Relaxed surfaces of Au8GeS6 (Pna21)

Miller indices refer to the conventional cell with roughly a = 16.0 Å, b = 7.7 Å, c = 11.3 Å. A slab's termination, or an adsorbate's site, needn't be the most stable one. Unless it was free, the lattice is the bulk crystal's, which may come from another functional.

A (100) slab (32 Au, 4 Ge and 24 S atoms), relaxed in r2SCAN with the first 26 atoms held:
60
Lattice="7.7024 0 0 0 11.3334 0 0 0 29.9206" pbc="T T F"
Au 1.225 3.493 11.459
Au 6.953 11.249 11.529
Au 5.827 3.294 12.292
S 4.162 9.67 12.539
Ge 2.333 8.494 12.718
S 0.554 9.992 13.054
S 5.997 5.387 13.232
Au 1.576 0.799 13.354
S 2.313 2.998 13.45
Au 0.241 6.309 14.109
Au 4.071 6.199 14.182
S 2.19 7.417 14.718
Au 6.879 9.251 14.799
Au 0.824 3.584 15.122
S 5.513 1.751 15.203
Au 3.632 0.533 15.739
Au 7.462 0.642 15.811
S 5.389 8.664 16.47
Au 6.126 6.466 16.566
S 1.705 11.054 16.689
S 7.149 4.325 16.866
Ge 5.369 2.828 17.202
S 3.54 4.004 17.382
Au 1.876 8.96 17.628
Au 0.749 5.582 18.391
Au 6.477 9.16 18.461
S 6.432 1.142 7.12
Au 4.555 0.091 7.937
Au 0.629 0.166 7.859
S 4.628 3.818 7.895
Au 5.391 5.901 8.516
Au 2.527 3.512 8.759
S 2.55 10.824 8.84
Ge 6.245 2.548 8.896
S 6.567 7.787 9.144
S 0.311 3.962 9.322
Au 2.141 8.769 9.713
Au 1.962 0.997 10.57
Au 5.181 8.969 10.584
S 5.474 1.551 10.802
Au 3.845 6.152 10.783
S 1.713 6.986 11.121
Au 6.483 6.501 11.22
Au 1.219 0.834 18.701
S 5.989 1.319 18.8
Au 3.857 0.486 19.138
S 2.228 7.218 19.119
Au 2.522 3.302 19.337
Au 5.741 6.664 19.351
Au 5.562 3.103 20.208
S 7.391 9.629 20.599
S 1.136 2.12 20.777
Ge 1.458 8.214 21.024
S 5.152 5.158 21.08
Au 5.176 9.179 21.162
Au 2.311 0.234 21.405
Au 3.147 5.758 21.983
S 3.074 9.485 22.026
Au 7.073 5.833 22.061
S 1.27 6.808 22.801

A (100) slab (32 Au, 4 Ge and 24 S atoms), relaxed in r2SCAN with the first 28 atoms held:
60
Lattice="7.7024 0 0 0 11.3334 0 0 0 30.5656" pbc="T T F"
Au 5.625 6.627 11.634
Au 1.225 3.493 11.782
Au 6.953 11.249 11.852
Au 5.827 3.294 12.615
S 4.162 9.67 12.861
Ge 2.333 8.494 13.041
S 0.554 9.992 13.377
S 5.997 5.387 13.554
Au 1.576 0.799 13.677
S 2.313 2.998 13.773
Au 0.241 6.309 14.432
Au 4.071 6.199 14.504
S 2.19 7.417 15.04
Au 6.879 9.251 15.122
Au 0.824 3.584 15.444
S 5.513 1.751 15.525
Au 3.632 0.533 16.061
Au 7.462 0.642 16.134
S 5.389 8.664 16.793
Au 6.126 6.466 16.889
S 1.705 11.054 17.011
S 7.149 4.325 17.189
Ge 5.369 2.828 17.525
S 3.54 4.004 17.704
Au 1.876 8.96 17.951
Au 0.749 5.582 18.714
Au 6.477 9.16 18.784
Au 2.078 0.96 18.932
S 5.834 1.966 7.507
Au 7.636 0.62 8.034
Au 3.844 0.919 8.059
Au 5.379 10.141 8.175
S 1.953 11.163 8.807
Au 5.403 6.411 8.909
S 6.556 8.386 9.005
S 4.248 4.371 9.077
Ge 6.026 3.014 9.582
S 0.274 4.003 9.706
Au 1.949 9.135 9.915
Au 3.07 5.651 10.648
Au 1.722 0.965 10.855
Au 5.234 9.121 10.855
S 5.374 1.525 11.192
S 1.574 7.303 11.294
S 6.129 1.637 19.271
S 2.329 7.192 19.373
Au 2.468 3.454 19.711
Au 5.981 6.632 19.71
Au 4.633 11.318 19.918
Au 5.753 3.469 20.65
S 7.429 9.67 20.86
Ge 1.677 8.681 20.983
S 3.454 10.038 21.488
S 1.146 2.72 21.56
Au 2.299 0.744 21.657
S 5.749 5.496 21.759
Au 2.323 4.474 22.391
Au 0.066 6.287 22.531
Au 3.858 6.585 22.507
S 1.868 7.633 23.059

A (101) slab (64 Au, 8 Ge and 48 S atoms), relaxed in r2SCAN with the first 79 atoms held:
120
Lattice="7.7024 0 0 0 19.6261 0 0 0 34.5902" pbc="T T F"
Au 1.876 16.082 11.334
Au 1.576 1.777 11.456
S 4.405 7.486 11.736
Au 7.483 10.76 11.716
S 0.311 6.88 11.771
Au 3.61 10.883 11.764
Au 6.477 15.517 11.978
S 1.705 18.057 12.501
Au 1.225 4.879 12.561
Au 3.632 19.302 12.615
Ge 1.518 13.28 12.745
Au 7.462 19.306 12.747
Au 5.827 4.084 12.879
S 1.662 11.026 13.02
S 5.513 0.817 13.3
S 2.313 2.968 13.306
Au 5.428 8.967 13.311
Au 3.102 6.967 13.643
S 7.391 14.106 13.601
S 3.298 13.871 14.162
Au 4.6 15.842 14.307
Au 4.675 12.018 14.564
Au 2.078 17.205 14.622
Au 0.824 1.942 14.75
Au 5.625 6.81 15.034
S 5.997 4.526 15.131
S 6.164 10.315 15.05
S 6.147 17.304 15.235
S 1.555 7.355 15.332
Ge 5.369 19.432 15.334
Au 1.976 9.541 15.96
Au 2.275 14.862 16.082
Au 4.071 4.219 16.343
S 3.54 0.339 16.398
S 7.149 0.946 16.363
Au 0.241 4.342 16.39
Au 5.077 8.976 16.605
S 2.146 11.517 17.127
Au 0.22 12.761 17.242
Au 2.626 17.965 17.188
Ge 2.333 6.74 17.371
Au 4.092 12.765 17.373
Au 5.727 17.169 17.506
S 2.19 4.485 17.646
Au 6.126 2.427 17.937
S 6.041 13.902 17.926
S 1.538 16.053 17.933
S 4.162 7.565 18.227
Au 0.749 0.426 18.269
S 0.554 7.33 18.788
Au 6.953 9.301 18.933
Au 6.879 5.477 19.19
Au 1.774 10.664 19.248
Au 3.028 15.027 19.376
Au 5.929 0.269 19.66
S 5.389 3.774 19.676
S 5.557 17.611 19.757
S 5.406 10.764 19.861
S 2.296 0.814 19.958
Ge 6.185 12.892 19.961
Au 1.876 3 20.587
Au 1.576 8.321 20.709
S 0.311 13.424 21.024
S 4.405 14.031 20.989
Au 7.483 17.305 20.969
Au 3.61 17.427 21.017
Au 6.477 2.435 21.231
S 1.705 4.976 21.753
Au 1.225 11.424 21.814
Au 3.632 6.221 21.868
Ge 1.518 0.199 21.997
Au 7.462 6.225 21.999
Au 5.827 10.629 22.132
S 1.662 17.571 22.273
S 5.513 7.361 22.553
S 2.313 9.512 22.559
Au 5.428 15.512 22.564
S 7.391 1.024 22.854
Au 3.102 13.511 22.896
S 2.078 4.834 7.608
S 6.722 13.71 7.729
Au 0.133 6.008 8.007
Au 3.897 6.105 8.196
S 5.933 7.182 8.646
Au 5.945 15.419 9.06
Au 0.84 13.852 9.188
S 0.632 0.834 9.467
Au 6.465 12.167 9.478
Au 1.748 3.828 9.71
Au 6.875 2.588 9.906
Au 6.89 18.733 10.083
Au 2.04 6.631 10.153
S 5.488 10.386 10.504
S 5.337 4.147 10.637
S 5.369 17.042 10.578
Ge 6.075 6.29 10.714
S 2.491 13.923 10.779
S 3.395 0.696 23.224
Au 7.05 3.239 23.923
Au 4.477 18.365 23.872
Au 0.717 8.339 23.967
Au 1.828 4.551 24.066
Au 5.798 13.364 24.198
Au 2.809 16.112 24.241
S 6.114 11.089 24.379
S 6.13 16.832 24.367
Ge 6.365 7.2 24.694
S 1.847 13.949 24.804
Au 2.993 6.82 24.876
Au 2.721 2.022 24.953
S 6.484 4.97 25.435
Au 0.416 10.809 25.5
Au 4.187 10.544 25.624
Au 4.316 4.432 25.891
Au 5.151 15.431 25.912
S 4.651 8.075 25.964
Ge 3.229 12.784 26.193
S 2.126 3.822 26.299
S 2.214 10.894 26.943
S 4.369 13.991 27.564

A (201) slab (64 Au, 8 Ge and 48 S atoms), relaxed in r2SCAN with the first 72 atoms held:
120
Lattice="7.7024 0 0 0 27.7583 0 0 0 30.5787" pbc="T T F"
Au 6.879 3.022 11.509
Au 4.675 16.901 11.509
Au 1.576 6.21 11.993
Au 1.225 9.504 12.001
Au 2.275 20.089 11.993
Au 2.626 23.383 12.001
Au 3.102 11.832 12.325
Au 0.749 25.711 12.325
S 5.389 1.579 12.536
S 6.164 15.458 12.536
Au 5.827 8.86 12.566
Au 5.727 22.739 12.566
S 2.313 7.949 13.341
S 1.538 21.829 13.341
Au 1.876 1.152 13.652
Au 5.625 12.148 13.689
Au 1.976 15.031 13.652
Au 5.929 26.027 13.689
Au 3.632 4.616 13.786
S 1.555 12.761 13.788
Au 0.22 18.495 13.786
S 2.296 26.64 13.788
Au 7.462 4.663 13.909
Au 4.092 18.543 13.909
S 1.705 3.404 14.093
S 5.513 5.92 14.052
S 2.146 17.283 14.093
S 6.041 19.799 14.052
Au 6.477 0.835 14.448
Au 5.077 14.714 14.448
S 5.997 10.027 14.542
S 5.557 23.906 14.542
Au 0.824 7.463 15.044
Au 3.028 21.343 15.044
Au 4.071 10.142 15.786
Au 0.241 10.273 15.79
Au 7.483 24.021 15.786
Au 3.61 24.152 15.79
Ge 2.333 12.861 15.916
Ge 1.518 26.74 15.916
Ge 5.369 5.645 16.306
Ge 6.185 19.524 16.306
S 7.391 0.045 16.448
Au 2.078 3.308 16.377
S 4.162 13.924 16.448
Au 1.774 17.187 16.377
Au 4.6 1.917 16.535
Au 6.953 15.796 16.535
S 6.147 3.605 16.922
S 7.149 7.062 16.896
S 2.19 10.827 16.927
S 5.406 17.485 16.922
S 4.405 20.941 16.896
S 1.662 24.706 16.927
S 3.298 0.01 17.055
S 3.54 6.501 17.132
S 0.554 13.89 17.055
S 0.311 20.381 17.132
Au 6.126 8.983 17.887
Au 5.428 22.862 17.887
Au 6.879 12.277 18.051
Au 4.675 26.156 18.051
Au 2.275 1.585 18.535
Au 2.626 4.879 18.543
Au 1.576 15.464 18.535
Au 1.225 18.758 18.543
Au 0.749 7.208 18.867
Au 3.102 21.087 18.867
Au 5.727 4.235 19.108
S 5.389 10.834 19.078
Au 5.827 18.114 19.108
S 6.164 24.713 19.078
S 1.669 7.545 6.987
Au 7.336 8.714 7.03
S 2.182 21.425 6.987
Au 4.218 22.593 7.03
Au 3.587 8.812 7.377
Au 0.264 22.692 7.377
S 5.521 10.076 7.474
S 6.033 23.955 7.474
Au 1.174 6.048 8.651
Au 2.677 19.927 8.651
Au 1.434 9.212 9.066
Au 2.418 23.092 9.066
Ge 5.846 10.118 9.751
Ge 5.707 23.997 9.751
S 0.246 10.83 10.307
S 4.364 11.789 10.305
S 3.605 24.709 10.307
S 7.19 25.668 10.305
S 0.574 4.692 10.5
Au 6.699 6.464 10.453
S 5.093 8.118 10.52
S 3.277 18.571 10.5
Au 4.855 20.343 10.453
S 6.461 21.997 10.52
Au 5.432 13.582 11.389
Au 6.122 27.461 11.389
S 1.245 3.267 19.67
S 2.606 17.146 19.67
Au 5.9 7.421 20.12
Au 5.653 21.301 20.12
S 2.349 8.166 20.265
S 1.502 22.045 20.265
Au 6.497 10.059 20.928
Au 5.056 23.939 20.928
S 5.875 5.323 21.213
S 5.678 19.202 21.213
Au 2.544 4.11 21.321
Au 1.307 17.989 21.321
Ge 1.213 8.058 22.07
Ge 2.638 21.937 22.07
Au 0.253 5.635 22.268
Au 3.598 19.514 22.268
Au 4.028 5.94 22.467
Au 7.526 19.819 22.467
S 7.468 9.363 22.916
S 4.085 23.242 22.916
S 2.071 6.545 23.562
S 1.78 20.424 23.562

A (010) slab (64 Au, 8 Ge and 48 S atoms), relaxed in r2SCAN with the first 52 atoms held:
120
Lattice="11.3334 0 0 0 16.0231 0 0 0 29.1857" pbc="T T F"
Au 5.582 11.443 11.491
Au 3.584 8.173 11.565
Au 3.493 4.511 11.967
S 7.185 4.089 12.297
Au 0.799 6.406 12.318
Ge 8.494 13.781 12.26
S 2.998 14.513 12.28
S 11.054 9.74 12.447
S 7.417 15.781 12.403
Au 0.96 3.649 12.515
Au 8.96 10.679 12.617
Au 8.96 2.668 12.717
Au 0.96 11.661 12.819
S 11.054 1.728 12.887
S 7.417 7.769 12.931
S 7.185 12.101 13.038
Au 0.799 14.417 13.016
Ge 8.494 5.769 13.075
S 2.998 6.502 13.055
Au 3.493 12.522 13.368
Au 3.584 0.161 13.769
Au 5.582 3.431 13.844
S 9.992 14.117 14.039
S 4.004 10.433 14.282
Au 0.533 8.79 14.373
Au 6.309 15.172 14.352
Au 0.642 0.851 14.834
Au 6.199 7.233 14.812
S 9.67 5.59 14.904
S 4.325 1.906 15.147
Au 11.249 12.592 15.342
Au 9.251 15.862 15.416
Au 9.16 3.501 15.818
S 1.518 3.922 16.148
S 8.664 9.521 16.131
Ge 2.828 10.254 16.111
Au 6.466 1.606 16.169
S 1.751 8.254 16.254
S 5.387 14.295 16.298
Au 6.627 4.362 16.367
Au 3.294 13.355 16.469
Au 3.294 5.344 16.568
S 5.387 6.283 16.739
Au 6.627 12.374 16.67
S 1.751 0.243 16.782
S 8.664 1.51 16.906
Ge 2.828 2.242 16.926
Au 6.466 9.618 16.868
S 1.518 11.934 16.889
Au 9.16 11.513 17.219
Au 9.251 7.85 17.621
Au 11.249 4.58 17.695
S 8.703 0.275 7.178
S 4.572 2.396 7.554
Au 6.579 1.244 7.874
Au 9.165 2.488 7.851
Au 11.05 0.419 8.066
S 9.693 4.683 8.136
Ge 2.993 10.373 8.087
Au 4.961 4.582 8.291
S 1.593 8.43 8.438
S 8.56 9.475 8.38
Au 0.282 13.689 8.393
S 5.527 14.398 8.4
S 1.625 3.967 8.531
Au 7.705 5.674 8.648
Au 2.29 6.212 8.675
S 5.622 6.743 8.719
Au 8.975 14.717 8.891
S 1.841 0.324 9.047
Au 6.746 12.486 8.961
Au 3.575 13.341 8.976
Ge 3.034 2.291 9.207
Au 6.408 9.711 9.239
S 1.672 12.055 9.285
Au 9.181 11.345 9.563
Au 9.248 7.872 9.914
Au 11.222 4.556 10.025
S 4.246 9.985 10.209
Au 6.335 15.21 10.412
Au 0.641 8.943 10.47
S 9.885 13.343 10.561
Au 6.321 7.194 10.913
Au 0.674 0.822 11
S 3.951 2.363 11.197
S 10.013 6.149 11.331
S 4.346 9.874 17.855
S 9.617 13.66 17.989
Au 6.341 15.201 18.186
Au 0.654 8.829 18.273
S 4.218 2.68 18.625
Au 6.308 7.081 18.716
Au 0.668 0.813 18.774
S 9.913 6.038 18.976
Au 5.556 11.467 19.161
Au 3.581 8.151 19.272
Au 3.514 4.678 19.622
S 7.339 3.968 19.9
Au 0.742 6.312 19.946
Ge 8.701 13.732 19.979
S 7.507 15.699 20.139
Au 9.241 2.682 20.21
Au 1.08 3.537 20.224
Au 3.308 1.306 20.294
S 11.289 9.281 20.467
Au 7.957 9.811 20.511
Au 2.038 10.349 20.538
S 7.26 7.593 20.748
S 7.292 12.056 20.654
S 11.194 1.625 20.786
Au 5.949 2.334 20.793
S 2.893 6.548 20.806
Au 10.628 11.441 20.894
S 4.026 11.34 21.049
Ge 8.659 5.65 21.099
Au 5.383 15.604 21.12
Au 3.499 13.535 21.335
Au 0.913 14.779 21.312
S 10.238 13.628 21.632
S 3.037 15.748 22.008
